Relaxed surfaces of Y5Si3 (P63/mcm)

Miller indices refer to the conventional cell with roughly a = 8.4 Å, c = 6.4 Å. A slab's termination, or an adsorbate's site, needn't be the most stable one. Unless it was free, the lattice is the bulk crystal's, which may come from another functional.

A (10-10) slab (12 Si and 20 Y atoms), relaxed in r2SCAN+rVV10 with the first 12 atoms held:
32
Lattice="6.3709 0 0 0 8.4378 0 0 0 28.1364" pbc="T T F"
Si 1.593 2.557 12.079
Si 4.778 5.881 12.079
Y 0 0 12.522
Y 3.185 0 12.522
Y 4.778 3.192 13.179
Y 1.593 5.246 13.179
Si 4.778 0.895 14.957
Y 1.593 2.165 14.957
Y 4.778 6.272 14.957
Si 1.593 7.543 14.957
Y 4.778 3.192 16.736
Y 1.593 5.246 16.736
Y 4.778 2.468 7.56
Y 1.593 5.97 7.56
Si 1.593 3.197 7.795
Si 4.778 5.241 7.795
Y 1.593 1.049 9.49
Y 4.778 7.389 9.49
Y 0 4.219 10.122
Y 3.185 4.219 10.122
Si 4.778 1.644 10.4
Si 1.593 6.794 10.4
Y 0 0 17.409
Y 3.185 0 17.409
Si 1.593 2.57 17.81
Si 4.778 5.868 17.81
Si 4.778 1.607 19.547
Si 1.593 6.831 19.547
Y 0 4.219 19.768
Y 3.185 4.219 19.768
Y 1.593 1.12 20.335
Y 4.778 7.318 20.335

A (22-41) slab (36 Si and 60 Y atoms), relaxed in r2SCAN+rVV10:
96
Lattice="14.6147 0 0 7.3073 13.4221 0 0 0 27.3152" pbc="T T F"
Y 7.31 7.905 8.045
Si 10.089 8.368 7.993
Si 19.172 8.491 7.982
Y 9.239 11.059 8.024
Y 11.911 13.217 8.039
Y 19.716 11.36 8.205
Si 7.343 4.897 8.518
Y 9.4 2.756 8.63
Y 5.159 3.005 8.665
Si 7.139 0.91 8.889
Y 12.69 8.177 9.127
Y 16.597 8.281 9.144
Y 14.655 11.401 9.366
Si 11.708 10.937 9.616
Si 11.84 1.061 9.691
Si 2.876 1.233 9.739
Y 9.819 5.964 9.669
Y 4.822 6.06 9.672
Si 17.468 11.027 9.809
Y 14.643 0.71 10.038
Y 12.72 4.06 10.054
Y 16.51 4.203 10.117
Si 7.3 10.959 10.154
Y 5.085 9.031 10.77
Y 9.563 9.001 10.782
Si 7.316 7.076 10.972
Y 9.199 0.44 11.084
Y 5.532 0.583 11.269
Y 7.307 3.935 11.318
Si 10.198 3.588 11.504
Y 9.81 12.141 11.507
Si 4.412 3.649 11.553
Y 19.47 12.091 11.643
Si 11.765 7.079 11.689
Si 17.474 7.094 11.719
Y 14.618 6.825 11.967
Si 14.625 3.626 12.23
Y 12.8 10.242 12.184
Y 16.401 10.224 12.232
Y 2.325 1.707 12.685
Y 12.315 1.692 12.65
Si 7.344 13.232 12.894
Y 5.52 6.646 13.221
Y 9.108 6.568 13.173
Y 7.314 10.002 13.273
Y 12.084 4.715 13.625
Si 10.203 9.832 13.595
Si 19.059 9.752 13.618
Y 17.145 4.729 13.69
Si 11.719 13.034 13.721
Si 17.478 13.114 13.698
Y 14.608 12.864 14.042
Y 9.095 2.798 14.094
Y 5.507 2.876 14.142
Si 14.578 9.634 14.421
Y 12.29 7.737 14.63
Y 16.914 7.752 14.665
Si 14.604 5.818 15.085
Y 9.122 12.624 15.131
Y 20.136 12.642 15.083
Y 14.611 2.619 15.348
Si 2.85 2.365 15.626
Si 11.756 2.35 15.596
Y 17.067 10.775 15.672
Si 10.203 5.794 15.762
Si 4.417 5.856 15.811
Y 12.112 10.725 15.808
Y 7.308 5.509 15.997
Y 9.083 8.861 16.046
Y 5.416 9.004 16.232
Si 7.299 2.368 16.343
Y 5.052 0.443 16.534
Y 9.529 0.413 16.546
Y 12.719 5.241 17.198
Si 14.622 11.907 17.161
Y 16.509 5.384 17.261
Y 14.586 8.734 17.277
Si 19.068 11.839 17.506
Y 9.793 3.383 17.643
Y 4.796 3.48 17.646
Si 11.739 8.211 17.576
Si 17.39 8.383 17.624
Si 10.214 11.929 17.7
Y 7.267 11.465 17.949
Y 12.632 1.162 18.171
Y 1.924 1.267 18.188
Si 7.475 8.534 18.426
Y 9.456 6.438 18.65
Y 5.215 6.688 18.685
Si 7.271 4.547 18.798
Y 16.82 11.506 19.11
Si 10.057 0.953 19.334
Si 4.526 1.076 19.322
Y 7.304 1.539 19.27
Y 10.011 9.649 19.276
Y 12.683 11.807 19.291

A (10-12) slab (24 Si and 40 Y atoms), relaxed in r2SCAN+rVV10:
64
Lattice="8.4378 0 0 0 15.9429 0 0 0 26.3607" pbc="T T F"
Si 1.437 5.749 7.887
Si 2.782 13.721 7.887
Y 4.054 0.27 8.241
Y 0.165 8.241 8.241
Y 7.289 4.911 8.282
Y 5.368 12.882 8.282
Si 5.087 3.146 8.892
Si 7.569 11.117 8.892
Y 2.13 3.298 9.041
Y 4.045 6.113 9.046
Y 2.089 11.269 9.041
Y 0.174 14.084 9.046
Y 7.352 1.585 9.758
Y 5.304 9.556 9.758
Si 1.649 0.616 10.023
Si 2.57 8.587 10.023
Si 6.717 7.044 10.29
Si 5.94 15.016 10.29
Y 1.003 6.1 10.996
Y 3.215 14.071 10.996
Y 4.237 1.509 11.272
Y 8.42 9.481 11.272
Si 3.3 4.448 11.665
Y 6.31 4.461 11.707
Si 0.919 12.419 11.665
Y 6.346 12.433 11.707
Y 4.242 7.261 12.183
Y 8.414 15.232 12.183
Y 1.036 2.814 12.431
Y 3.183 10.786 12.431
Si 6.776 1.823 12.857
Si 5.881 9.794 12.857
Si 2.557 0.389 13.503
Si 1.662 8.361 13.503
Y 7.402 7.369 13.93
Y 5.255 15.341 13.93
Y 4.195 2.923 14.177
Y 0.024 10.894 14.177
Y 2.127 5.722 14.654
Si 5.138 5.736 14.696
Y 2.092 13.694 14.654
Si 7.519 13.707 14.696
Y 0.018 0.703 15.089
Y 4.201 8.674 15.089
Y 7.434 4.084 15.365
Y 5.222 12.055 15.365
Si 1.721 3.139 16.07
Si 2.498 11.11 16.07
Si 5.868 1.596 16.338
Si 6.789 9.568 16.338
Y 3.133 0.627 16.603
Y 1.086 8.599 16.603
Y 4.393 4.071 17.314
Y 6.307 6.886 17.319
Y 8.264 12.042 17.314
Y 6.349 14.857 17.319
Si 3.35 7.037 17.469
Si 0.869 15.009 17.469
Y 8.273 1.942 18.12
Y 1.149 5.273 18.079
Y 4.384 9.914 18.12
Y 3.07 13.244 18.079
Si 7.001 4.434 18.474
Si 5.656 12.406 18.474

A (21-31) slab (30 Si and 50 Y atoms), relaxed in r2SCAN+rVV10 with the first 24 atoms held:
80
Lattice="10.5728 0 0 4.311 14.6617 0 0 0 27.2408" pbc="T T F"
Y 12.964 10.03 11.509
Y 3.699 1.883 11.686
Y 7.206 0.99 11.931
Si 9.371 5.978 11.989
Si 2.146 7.246 12.718
Y 4.311 12.234 12.776
Y 7.818 11.34 13.021
Y 9.125 3.194 13.198
Si 1.553 2.739 13.447
Si 9.231 14.425 13.525
Y 3.979 5.16 13.57
Y 5.079 8.787 13.604
Y 10.276 8.845 13.637
Si 6.125 3.207 13.716
Y 11.377 12.472 13.671
Si 9.492 0.23 13.793
Y 6.23 14.438 14.043
Y 7.538 6.291 14.22
Y 11.045 5.398 14.465
Si 13.21 10.385 14.523
Y 3.839 1.98 15.31
Si 5.985 11.654 15.252
Y 7.346 1.087 15.555
Y 2.392 7.602 15.732
Y 7.132 3.199 7.891
Si 9.556 13.014 7.918
Y 10.849 2.751 8.034
Y 6.023 8.529 7.983
Y 3.068 0.13 8.543
Si 11.922 5.413 8.52
Si 8.895 8.678 8.506
Y 11.184 10.82 8.513
Y 12.005 14.568 8.472
Si 6.06 5.749 8.624
Y 3.747 3.839 8.688
Y 9.011 5.717 8.88
Si 3.335 9.38 8.912
Y 4.289 12.183 9.133
Y 7.713 11.187 9.348
Si 5.508 1.546 9.538
Si 8.927 2.88 10.2
Y 11.125 7.745 10.16
Y 3.968 6.927 10.411
Si 5.213 9.832 10.682
Si 12.695 13.028 10.825
Y 9.655 13.31 10.777
Y 10.704 0.729 10.983
Y 6.477 4.434 11.148
Y 11.778 4.381 11.121
Y 7.584 8.087 11.145
Si 6.616 13.471 11.09
Si 9.937 10.365 11.232
Si 5.419 7.267 16.009
Y 7.771 9.544 16.096
Y 8.879 13.198 16.092
Y 14.15 13.25 16.12
Si 8.74 4.16 16.151
Y 10.913 2.24 16.258
Si 2.661 4.604 16.416
Y 5.7 4.322 16.464
Si 10.143 7.799 16.559
Y 11.388 10.705 16.83
Si 2.118 0.09 17.041
Y 4.231 9.887 17.081
Si 5.537 1.424 17.703
Y 7.642 6.445 17.893
Y 11.067 5.448 18.108
Si 12.021 8.252 18.329
Y 6.345 11.915 18.361
Si 9.296 11.882 18.617
Y 11.609 13.792 18.553
Y 7.977 2.84 18.697
Y 4.172 6.811 18.728
Si 6.461 8.953 18.735
Si 14.007 12.219 18.721
Y 3.351 3.064 18.769
Y 0.196 0.218 19.207
Si 5.8 4.618 19.322
Y 9.333 9.102 19.258
Y 8.224 14.432 19.349

A (20-21) slab (24 Si and 40 Y atoms), relaxed in r2SCAN+rVV10:
64
Lattice="8.4378 0 0 4.2189 14.6885 0 0 0 27.738" pbc="T T F"
Y 3.702 3.968 8.064
Si 6.474 3.163 8.159
Y 7.409 5.898 8.27
Y 6.105 10.011 8.486
Si 3.358 9.632 8.606
Y 7.515 13.583 8.619
Y 8.267 0.188 8.735
Si 2.416 1.587 8.931
Si 10.046 5.615 9.346
Y 4.28 7.034 9.565
Y 9.455 8.666 9.754
Y 10.639 12.167 9.765
Si 5.175 12.446 9.923
Y 5.217 1.395 10.028
Y 8.621 3.098 10.086
Si 5.856 4.414 10.264
Si 6.752 8.291 10.771
Y 4.099 9.734 11.358
Y 7.427 11.523 11.457
Y 2.122 0.529 11.575
Si 7.567 0.599 11.56
Y 3.177 4.248 11.597
Y 8.261 5.821 11.779
Si 2.513 7.292 12.065
Si 10.115 11.112 12.458
Y 4.267 12.637 12.772
Y 9.467 14.206 12.946
Y 6.293 3.223 13.056
Si 9.328 3.21 13.059
Y 5.22 7.028 13.168
Y 8.562 8.659 13.248
Si 5.889 10.213 13.713
Si 6.768 13.785 14.025
Y 8.314 0.65 14.49
Y 3.218 2.281 14.57
Y 2.144 6.086 14.682
Si 7.548 6.1 14.679
Y 3.189 9.792 14.792
Y 8.39 11.361 14.966
Si 10.979 12.886 15.28
Si 5.925 2.017 15.673
Y 8.614 3.488 15.959
Y 5.261 5.061 16.141
Si 9.309 8.71 16.178
Y 6.316 8.78 16.163
Y 5.229 12.474 16.281
Y 8.558 14.264 16.38
Si 1.686 1.019 16.967
Si 2.582 4.895 17.474
Y 8.255 6.211 17.652
Y 3.221 7.914 17.71
Si 7.481 11.551 17.815
Y 7.421 0.644 17.984
Y 10.455 11.831 17.973
Y 4.158 2.275 18.173
Si 6.83 3.694 18.392
Si 6.022 7.722 18.807
Y 8.609 9.122 19.003
Y 5.142 10.415 19.119
Si 9.299 14.366 19.132
Y 6.552 13.987 19.252
Y 1.029 3.411 19.468
Si 1.964 6.146 19.579
Y 4.736 5.341 19.674

A (31-40) slab (36 Si and 60 Y atoms), relaxed in r2SCAN+rVV10 with the first 46 atoms held:
96
Lattice="6.3709 0 0 0 30.4229 0 0 0 29.5407" pbc="T T F"
Si 4.778 4.645 11.882
Y 1.593 16.951 12.197
Y 4.778 1.771 12.304
Si 1.593 14.077 12.619
Y 4.778 26.566 12.744
Y 1.593 3.764 12.797
Y 0 7.021 12.926
Y 3.185 7.021 12.926
Si 1.593 27.799 13.049
Si 1.593 9.609 13.11
Si 4.778 17.303 13.417
Si 4.778 29.537 13.479
Y 0 19.892 13.602
Y 3.185 19.892 13.602
Y 4.778 23.149 13.73
Y 1.593 0.347 13.784
Si 4.778 12.836 13.909
Y 1.593 25.142 14.223
Y 4.778 9.961 14.331
Si 1.593 22.268 14.645
Y 4.778 4.334 14.77
Y 1.593 11.955 14.824
Y 0 15.211 14.953
Y 3.185 15.211 14.953
Si 1.593 5.567 15.075
Si 1.593 17.8 15.137
Si 4.778 25.494 15.444
Si 4.778 7.305 15.505
Y 0 28.083 15.628
Y 3.185 28.083 15.628
Y 4.778 0.916 15.757
Y 1.593 8.538 15.811
Si 4.778 21.026 15.935
Y 1.593 2.91 16.25
Y 4.778 18.152 16.358
Si 1.593 0.036 16.672
Y 4.778 12.524 16.797
Y 1.593 20.146 16.851
Y 0 23.402 16.979
Y 3.185 23.402 16.979
Si 1.593 13.757 17.102
Si 1.593 25.991 17.164
Si 4.778 3.262 17.47
Si 4.778 15.495 17.532
Y 0 5.851 17.655
Y 3.185 5.851 17.655
Y 4.778 28.686 7.942
Y 1.593 0.686 8.273
Si 1.593 28.404 8.548
Si 4.778 0.908 9.183
Y 3.188 3.507 9.602
Y 6.368 3.507 9.602
Y 4.778 6.662 9.793
Si 4.778 26.873 10
Y 1.593 8.818 10.323
Y 4.778 24.014 10.277
Si 1.593 5.988 10.449
Y 1.593 26.132 10.515
Y 4.778 18.739 10.745
Y 0.016 29.32 10.926
Y 3.169 29.32 10.926
Si 1.593 1.46 11.119
Si 4.778 9.107 11.218
Si 1.593 19.491 11.158
Si 4.778 21.429 11.546
Y 0.005 11.704 11.636
Y 3.18 11.704 11.636
Y 1.593 22.421 11.621
Y 4.778 14.888 11.753
Y 4.778 9.079 17.753
Y 1.593 16.651 17.884
Si 4.778 29.182 18.084
Y 1.593 11.09 18.174
Y 4.778 26.332 18.331
Si 1.593 8.24 18.667
Y 1.593 28.356 18.813
Y 4.778 20.999 18.933
Y 0.005 1.213 18.972
Y 3.181 1.213 18.972
Si 1.593 21.894 18.955
Si 1.593 3.843 19.407
Si 4.778 11.442 19.426
Si 4.778 23.806 19.426
Y 0.023 13.868 19.606
Y 3.162 13.868 19.606
Y 1.593 24.549 19.832
Si 4.778 7.033 20.103
Y 4.778 4.179 20.344
Y 1.593 6.311 20.864
Y 0.027 9.533 20.874
Y 3.159 9.533 20.874
Si 1.593 11.927 21.012
Y 4.778 29.331 21.033
Si 1.593 30.056 20.963
Si 4.778 1.676 21.493
Y 1.593 2.234 21.888

A (21-32) slab (30 Si and 50 Y atoms), relaxed in r2SCAN+rVV10 with the first 32 atoms held:
80
Lattice="10.5728 0 0 2.8949 17.8043 0 0 0 26.1766" pbc="T T F"
Y 4.814 8.355 11.349
Y 6.262 17.257 11.349
Si 1.814 7.837 11.381
Si 4.569 11.388 11.444
Y 6.874 0.365 11.509
Y 6.402 13.638 11.565
Si 7.815 8.145 11.824
Y 9.332 2.885 12.017
Y 4.135 2.923 12.073
Si 8.548 15.467 12.266
Y 9.96 9.974 12.525
Y 6.594 5.443 12.58
Si 11.794 12.224 12.646
Y 10.101 6.355 12.74
Y 11.548 15.257 12.74
Si 3.976 15.775 12.709
Y 1.447 0.905 13.436
Y 2.895 9.807 13.436
Si 9.02 0.387 13.468
Si 1.202 3.938 13.531
Y 6.402 10.719 13.596
Y 3.035 6.188 13.652
Si 4.448 0.695 13.91
Y 8.86 13.239 14.104
Y 3.663 13.277 14.159
Si 5.181 8.017 14.353
Y 6.594 2.524 14.612
Si 8.427 4.774 14.732
Y 6.121 15.797 14.667
Y 8.181 7.807 14.827
Si 11.182 8.325 14.796
Y 9.629 16.709 14.827
Si 1.253 5.326 7.906
Y 5.311 17.751 8.206
Y 3.34 3.369 8.426
Y 10.355 2.979 8.513
Y 3.281 7.118 8.478
Y 4.921 12.048 8.478
Si 5.208 9.199 8.563
Si 7.473 13.225 8.877
Si 5.641 14.969 9.084
Y 8.493 15.895 9.16
Y 6.865 6.855 9.26
Y 10.315 7.546 9.346
Si 4.887 1.033 9.357
Y 6.761 3.276 9.673
Si 11.255 15.595 9.866
Y 7.468 10.44 10.003
Y 2.123 10.431 10.051
Si 9.015 5.079 10.212
Si 4.61 5.335 10.43
Si 1.653 1.883 10.51
Y 9.91 13.036 10.5
Y 3.072 14.036 10.473
Y 13.115 17.592 10.564
Y 1.601 4.886 10.746
Y 11.394 11.276 15.431
Y 2.776 16.374 15.612
Y 9.924 2.126 15.703
Y 3.085 3.126 15.677
Si 8.386 10.827 15.747
Si 11.343 14.279 15.666
Si 3.981 11.083 15.964
Y 10.873 5.731 16.126
Y 5.528 5.722 16.174
Si 1.741 0.567 16.31
Y 6.235 12.886 16.504
Y 2.681 8.616 16.831
Si 8.109 15.129 16.819
Y 6.131 9.307 16.917
Y 4.503 0.267 17.016
Si 7.355 1.193 17.093
Si 5.522 2.937 17.3
Si 7.787 6.963 17.614
Y 8.075 4.114 17.699
Y 9.715 9.044 17.699
Y 2.64 13.183 17.664
Y 9.656 12.793 17.751
Y 10.579 16.215 17.97
Si 11.743 10.836 18.27
